Relaxed structures from a DFT study of an O vacancy near the interface of amorphous Al2O3 on amorphous InGa3Zn2O8

They can include metastable forms and reference structures, such as a clean host or a free molecule. Learned potentials proposed many of the starting structures, and made any amorphous part.

A periodic cell (Al104Ga60In20O315Zn40, charge +1, net moment 1 μB), relaxed in HSE06:
539
Lattice="11 11 0 -11 11 0 0 0 25.3497" pbc="T T T"
O -3.126 9.359 0.214
O 7.861 9.355 0.212
Ga -2.621 14.939 0.21
Ga -2.657 3.979 0.277
O 0.284 9.897 0.262
O 0.298 20.921 0.289
In 2.545 3.89 0.394
In 2.531 14.896 0.38
O 5.596 7.196 0.645
Zn 7.489 11.281 0.624
O -5.383 7.184 0.689
Zn -3.468 11.302 0.698
Zn -7.393 11.68 0.68
Zn 3.578 11.693 0.674
Ga -1.411 9.086 0.917
Ga -5.452 16.241 0.928
Ga 5.539 16.241 0.939
Ga -1.414 20.098 0.932
Ga 3.452 7.334 0.986
Ga 3.442 18.331 0.981
O -2.037 5.527 1.118
O 3.691 5.464 1.109
O -2.055 16.499 1.129
O 3.686 16.461 1.103
In 0.003 6.208 1.249
O 1.529 7.729 1.172
O -5.204 14.188 1.185
O 5.806 14.183 1.176
In -0.026 17.198 1.242
O 1.518 18.718 1.181
O -2.009 2.882 1.6
O -2.014 13.864 1.587
Zn -0.062 13.884 1.648
O 0.35 1.023 1.75
Zn -0.058 2.903 1.671
O 3.288 10.122 1.735
O 0.341 11.992 1.722
O -8.016 13.306 1.674
O 2.968 13.317 1.667
O -7.717 10.129 1.758
Zn -9.555 9.675 1.905
Zn 1.44 9.713 1.881
O -2.02 10.54 2.137
O 8.986 10.546 2.13
O -4.718 11.357 2.194
O 6.289 11.358 2.17
O 0.749 4.503 2.343
O -1.117 7.804 2.321
O -1.124 18.805 2.333
O 0.718 15.491 2.355
Ga -4.951 13.105 2.607
Ga 6.051 13.099 2.603
O -7.062 7.813 2.744
O 3.944 7.82 2.747
O -5.011 5.514 2.773
Zn -2.686 6.414 2.772
O -5.012 16.533 2.763
Zn -2.698 17.419 2.756
O -3.75 8.002 3.091
O 7.246 8.012 3.076
Ga -0.713 11.393 3.123
Ga 10.286 11.393 3.13
Zn -2.291 3.639 3.319
Ga -5.383 7.29 3.318
Ga 5.62 7.301 3.334
Zn -2.31 14.677 3.269
Ga 3.855 9.894 3.449
In 7.292 10.019 3.449
Ga -7.146 9.898 3.467
In -3.711 10.008 3.469
Ga -8.171 13.028 3.457
Ga 2.826 13.035 3.453
O 0.375 9.852 3.586
O 0.372 20.852 3.597
O 4.656 13.548 3.846
O 0.949 6.748 3.883
O 7.274 13.436 3.94
O -3.716 13.453 3.932
O -6.343 13.555 3.85
Zn -6.225 15.589 3.887
Zn 4.772 15.585 3.9
O 0.948 17.747 3.902
Ga -0.29 8.098 3.96
Ga -0.296 19.092 3.97
Ga 1.268 4.838 4.08
O 2.866 11.369 4.124
Ga 1.256 15.835 4.08
O -8.129 11.373 4.153
O -1.01 1.854 4.274
O -2.308 5.236 4.301
Zn 2.804 7.153 4.286
O -0.997 12.838 4.277
O -2.312 16.247 4.295
Zn 2.806 18.146 4.284
O -5.576 9.759 4.392
O 5.425 9.764 4.378
O 1.762 2.973 4.57
O 1.76 13.967 4.576
O 3.108 5.229 4.657
O 3.101 16.22 4.66
O 8.62 10.675 4.946
O -8.039 8.926 5.009
O 2.962 8.931 5.004
O -2.387 10.678 4.954
O -5.86 7.219 5.144
Zn -9.4 10.342 5.124
Zn 1.601 10.35 5.113
O 5.147 7.228 5.152
Ga -2.698 12.523 5.205
Ga 8.296 12.511 5.219
O -0.981 8.03 5.627
Ga -5.523 13.468 5.556
Ga 5.475 13.459 5.556
O -5.098 15.273 5.607
O 5.9 15.266 5.614
O -0.973 19.031 5.645
O 0.521 4.71 5.817
O 0.521 15.707 5.823
Zn -0.312 2.926 5.871
Zn -0.301 13.916 5.861
Ga -6.387 8.849 5.964
Ga 4.614 8.859 5.959
O -4.361 12.173 6.12
O 6.636 12.165 6.127
In -3.205 4.987 6.204
In -3.196 15.986 6.195
Zn 4.799 5.861 6.407
Zn 4.796 16.865 6.413
O -2.255 2.86 6.495
In 2.431 3.865 6.516
O -2.249 13.861 6.492
In 2.434 14.868 6.516
Zn -0.263 6.347 6.584
Zn -0.255 17.343 6.594
In -1.896 9.577 6.704
In 9.102 9.576 6.706
O 0.584 10.304 6.699
O -6.956 13.452 6.731
O 4.043 13.451 6.734
O 0.584 21.3 6.711
O -6.467 10.443 6.986
O 4.532 10.445 6.984
O -3.916 9.181 7.236
O 7.084 9.179 7.234
O 0.947 2.483 7.449
Ga -4.698 10.826 7.373
Ga 6.299 10.822 7.387
O -1.823 5.726 7.464
O 1.314 7.078 7.475
O 0.952 13.485 7.453
O -1.826 16.733 7.464
O 1.302 18.076 7.515
O 3.616 5.093 7.727
O -4.703 6.015 7.657
O 3.614 16.096 7.733
O -4.699 17.012 7.653
O -6.784 8.049 7.772
O 4.214 8.051 7.77
Ga 0.851 8.768 7.789
Zn -9.508 11.614 7.775
Zn 1.488 11.613 7.773
Ga 0.845 19.77 7.81
O -2.145 11.264 8.092
O 8.847 11.266 8.082
Ga -6.563 12.922 8.439
Ga 4.432 12.928 8.446
O -0.897 8.853 8.472
In -2.967 13.22 8.472
In 8.028 13.218 8.479
O -0.901 19.887 8.505
Zn 2.869 6.708 8.68
Ga -7.141 9.785 8.659
Ga 3.854 9.786 8.656
O -4.883 12.166 8.7
O 6.112 12.17 8.706
Zn 2.87 17.708 8.705
In -4.835 7.828 8.78
In 6.167 7.825 8.773
O -8.958 9.522 8.935
O 2.035 9.525 8.924
O -7.858 11.743 8.886
O 3.14 11.742 8.885
Ga -5.558 15.833 8.939
Ga 5.436 15.838 8.945
O -3.891 3.991 9.063
O -3.885 14.989 9.066
Ga 0.354 2.741 9.222
Zn -2.233 5.126 9.232
Ga 0.36 13.751 9.221
Zn -2.23 16.132 9.229
O -1.368 3.214 9.527
O -1.364 14.22 9.53
O -5.536 9.702 9.638
O 5.466 9.702 9.626
O -6.52 14.299 9.644
O 0.253 0.874 9.702
O 0.25 11.884 9.706
O 4.473 14.305 9.652
O 1.6 3.952 9.841
Ga -1.412 10.949 9.797
Ga 9.594 10.93 9.781
Ga -1.518 7.913 9.915
O 1.594 14.963 9.859
Ga -1.52 18.922 9.94
O -6.156 6.301 9.967
O 4.857 6.298 9.959
O -3.234 7.311 9.975
O -3.237 18.322 9.982
O -0.95 6.239 10.364
Zn -9.07 11.055 10.374
Zn 1.923 11.067 10.371
O -0.955 17.243 10.375
O 2.104 6.918 10.618
Zn 6.284 11.244 10.568
Zn -4.72 11.25 10.571
O -2.793 12.01 10.577
O 8.214 11.998 10.568
O 2.108 17.925 10.654
Ga 3.075 3.343 10.82
Ga 3.074 14.359 10.836
O -1.22 9.476 10.988
O -1.22 20.481 11.014
In 0.729 5.415 11.159
In 0.725 16.425 11.183
O -8.027 9.812 11.371
O 2.964 9.817 11.357
O -8.559 12.759 11.544
O 2.436 12.77 11.544
In -1.875 2.578 11.672
Zn -3.174 6.304 11.746
In -1.872 13.596 11.668
Zn -3.172 17.308 11.747
Ga 4.435 6.36 11.754
Ga 4.424 17.366 11.77
Ga 2.187 8.285 11.88
Ga 2.199 19.289 11.925
O -0.04 3.538 11.991
O 3.571 4.655 12.033
O -0.058 14.569 12.023
O -5.67 12.037 12.095
O 5.328 12.015 12.086
O 3.557 15.666 12.055
O -2.805 4.444 12.158
O -2.833 15.443 12.165
O -4.934 6.901 12.421
O 6.066 6.906 12.423
Zn 3.679 11.16 12.544
Zn -7.31 11.152 12.556
Ga 1.089 1.541 12.841
Ga -1.15 9.083 12.837
O -0.696 12.104 12.836
Ga 1.085 12.561 12.842
O -0.695 1.084 12.854
Ga -1.149 20.098 12.867
O 3.483 7.462 12.959
O -2.511 7.835 12.968
O 0.627 8.31 12.982
O 3.493 18.462 13
O -2.506 18.838 12.978
O 0.628 19.332 13.016
O 0.657 5.631 13.28
O 0.629 16.655 13.299
Ga 6.188 12.848 13.441
Ga 6.74 8.245 13.544
O -9.015 11.074 13.549
O 1.986 11.089 13.546
Ga -4.798 12.85 13.453
Ga -4.269 8.233 13.55
O -2.956 13.12 13.643
O 8.034 13.105 13.632
Al 0.075 4.048 13.701
O 5.99 14.656 13.708
Al 0.066 15.072 13.744
Al -3.176 4.077 13.845
Zn 4.097 4.11 13.762
O -4.445 10.027 13.798
O 6.563 10.033 13.815
O -5.012 14.655 13.786
Zn 4.118 15.147 13.792
Al -3.179 15.081 13.856
O 1.321 2.859 14.071
O 1.303 13.866 14.082
Al 0.722 7.048 14.266
Al 0.711 18.063 14.291
O -1.268 10.018 14.415
O 9.699 10.002 14.467
O -1.44 4.04 14.597
Ga -1.541 11.936 14.584
Ga 9.453 11.933 14.596
O -1.464 15.095 14.639
O -3.49 5.589 14.812
Al -7.25 7.492 14.843
Al 3.745 7.494 14.778
O -3.511 16.623 14.784
O 4.208 5.701 14.991
O 4.214 16.705 15.047
O -5.208 7.603 15.111
O 5.758 7.617 15.09
O -7.603 9.294 15.108
O 3.381 9.284 15.102
O 5.52 12.353 15.15
Al -8.966 10.464 15.176
Al 2.032 10.484 15.172
O -5.44 12.36 15.167
O 2.11 6.795 15.273
O -0.648 7.282 15.31
Al -4.503 10.821 15.339
O 2.098 17.792 15.281
O -0.664 18.271 15.34
Al 6.487 10.836 15.351
O 3.341 3.429 15.514
O 3.3 14.441 15.529
Al -5.11 5.786 15.642
Al -5.121 16.791 15.575
Al -2.203 6.49 15.727
Al -2.21 17.46 15.714
Al 1.478 2.508 15.845
O -0.43 1.91 15.883
Al 2.575 5.122 15.876
Al -1.021 8.995 15.917
O -2.895 11.321 15.915
O 8.084 11.374 15.92
O -0.447 12.918 15.871
Al 1.466 13.526 15.858
Al 2.554 16.135 15.906
O 0.698 9.665 16.044
Al -1.039 19.971 15.974
O 0.89 4.277 16.098
O -2.692 8.211 16.094
O -8.678 11.96 16.052
O 2.31 11.973 16.063
O 0.841 15.295 16.092
O -2.737 19.144 16.145
O 0.697 20.639 16.054
Al -6.151 13.728 16.188
Al 4.809 13.707 16.187
Al -1.114 3.581 16.385
Al -1.135 14.574 16.41
O -5.224 9.784 16.538
O 5.852 15.125 16.502
O 5.77 9.79 16.554
O -5.138 15.218 16.581
Al 4.098 9.345 16.733
Al -4.358 8.203 16.753
Al 6.589 8.181 16.786
Al -6.889 9.346 16.751
O -2.824 2.897 16.92
O -1.937 5.195 16.934
O -2.84 13.807 16.901
O -6.912 7.636 17.019
O -2.089 16.211 16.987
O 4.156 7.646 17.071
O -4.248 6.365 17.185
Al -3.611 4.434 17.354
Al -2.936 12.159 17.477
Al 8.059 12.249 17.46
Al -3.6 15.277 17.457
O 2.71 5.301 17.615
O -8.059 10.197 17.631
O 2.954 10.203 17.637
O 2.634 16.331 17.646
O -6.591 12.951 17.668
O 4.365 12.977 17.688
O 1.637 2.527 17.804
Al 1.194 9.628 17.776
O 1.599 13.556 17.809
Al 1.203 20.61 17.779
Al -8.22 12.026 17.91
Al 2.745 12.039 17.928
Al 2.931 6.97 18.134
O -0.713 9.113 18.123
O -0.759 20.096 18.12
O -0.591 3.475 18.207
Al 1.25 4.347 18.225
O 1.491 7.966 18.229
O -0.637 14.476 18.218
Al 1.173 15.382 18.249
Al 2.936 17.988 18.178
O -4.366 11.59 18.34
O 6.614 11.678 18.293
O 1.471 18.959 18.273
Al 0.03 1.816 18.543
O 0.213 5.753 18.55
O -4.061 8.517 18.48
O 6.944 8.565 18.481
O -1.536 11.812 18.488
O 9.46 11.854 18.459
O 0.073 16.772 18.541
O -10.05 11.181 18.6
O 0.985 11.21 18.599
Al 0.01 12.821 18.57
Al -1.431 5.072 18.932
Al -3.657 6.817 18.948
Al -0.158 7.441 18.957
Al -1.549 16.096 19.043
Al -0.175 18.453 19.018
O -3.389 4.767 19.081
O -1.913 6.867 19.096
O -3.36 15.567 19.146
Al -5.776 12.512 19.213
Al 5.209 12.602 19.226
Al -1.431 10.248 19.35
Al 6.454 10.151 19.324
Al 9.59 10.308 19.324
Al -4.525 10.03 19.412
O -1.964 17.912 19.366
O -6.195 9.334 19.627
O 4.857 9.323 19.705
O -7.508 11.903 19.657
O 3.458 11.938 19.673
O 3.491 6.793 19.779
O 3.559 17.805 19.795
Al -3.566 18.422 19.753
O 1.928 4.254 20.033
O 6.003 6.366 19.967
O 1.895 15.309 20.045
O -4.948 6.409 20.096
O -4.989 13.857 20.146
O -2.924 10.083 20.226
O 8.062 10.161 20.165
O 6.089 13.872 20.187
O 0.562 1.884 20.256
O 0.557 12.89 20.278
Al 4.907 7.728 20.54
Al -9.914 11.142 20.479
Al 1.098 11.142 20.481
Al -4.739 15.651 20.453
Al 6.24 15.665 20.529
Al -5.998 7.816 20.625
O -8.808 9.735 20.602
O 2.22 9.72 20.597
O -5.197 11.417 20.627
O 5.756 11.441 20.561
O -1.106 4.728 20.659
O 0.29 7.47 20.682
Al -7.126 10.439 20.68
Al 3.885 10.484 20.667
O -1.101 15.68 20.725
O 0.325 18.475 20.708
Al 3.008 5.449 20.796
O -0.444 10.301 20.772
Al 3.022 16.488 20.811
O -0.473 21.332 20.786
Al 1.403 3.032 21.216
Al 1.397 14.061 21.218
O 6.784 8.273 21.255
O 4.448 4.581 21.351
O 4.447 15.57 21.364
Al 0.157 5.809 21.531
Al 1.837 8.133 21.523
Al -4.35 12.778 21.479
O -4.636 8.584 21.555
Al 6.701 12.697 21.553
Al 0.178 16.806 21.582
Al 1.837 19.149 21.557
Al 7.761 9.625 21.847
O 1.913 6.239 21.934
O -7.296 8.237 21.882
O 3.76 8.178 21.87
Al -3.281 9.553 21.881
O -3.715 4.887 22.033
O -2.67 13.318 21.967
O 8.374 13.37 21.976
O -3.718 15.877 21.987
O 1.94 17.259 21.966
Al -2.034 4.246 22.095
Al -2.068 15.143 22.122
O 2.772 13.441 22.221
O -8.22 13.456 22.233
O -9.888 11.414 22.271
O 1.102 11.373 22.276
O 0.508 3.971 22.383
O 0.562 15.006 22.413
O -6.99 10.939 22.481
O 3.987 10.929 22.474
Al -0.269 10.153 22.584
Al -6.765 14.386 22.637
Al 4.226 14.362 22.638
Al -0.266 21.222 22.612
O -1.794 9.022 22.703
O 7.037 11.05 22.684
O -1.796 20.124 22.747
O -1.119 5.955 22.812
O -3.798 11.08 22.84
O -5.284 13.436 22.842
O -1.065 17.077 22.805
O 5.711 13.426 22.851
O 0.925 8.803 23.028
Al -8.416 11.837 23.035
Al 2.562 11.831 23.029
O 0.91 19.853 23.05
Al -4.35 5.781 23.428
O -5.921 6.392 23.403
O 5.112 6.356 23.372
Al -4.311 16.754 23.414
Al -1.655 7.447 23.546
Al 4.296 7.85 23.485
Al -6.705 7.915 23.48
Al -5.532 10.804 23.515
Al 5.441 10.802 23.502
Al -2.477 12.329 23.456
Al -1.64 18.51 23.546
Al 8.83 12.799 23.599
O -1.649 3.622 23.946
O -0.97 11.458 23.858
O 10.099 11.588 23.914
O -1.68 14.78 23.913
O -3.334 7.115 24.014
O 5.527 9.092 23.985
O -3.319 18.114 23.994
Al 0.13 4.002 24.062
O -5.521 9.14 24.12
Al 0.083 14.994 24.063
O -6.88 14.479 24.4
O 4.113 14.456 24.403
O -8.029 8.038 24.639
O 2.981 8.021 24.629
O -8.82 11.58 24.692
O 2.155 11.575 24.687
O -4.279 4.61 24.822
Al 1.141 8.389 24.775
O 7.583 12.909 24.848
Al -5.226 13.582 24.758
Al 5.769 13.559 24.751
O -4.287 15.589 24.813
Al 1.137 19.414 24.789
O 5.191 11.819 24.916
O -5.809 11.851 24.905
O -3.407 12.897 24.855
O 0.987 5.188 25.004
O -0.642 7.702 24.978
Al -4.336 8.193 25.047
Al 6.674 8.182 25.014
O 0.968 16.156 25.027
O -0.656 18.742 25.006
O 0.617 2.64 25.085
O 0.546 13.603 25.055
Al 0.438 11.759 25.205
Al 0.488 0.778 25.25
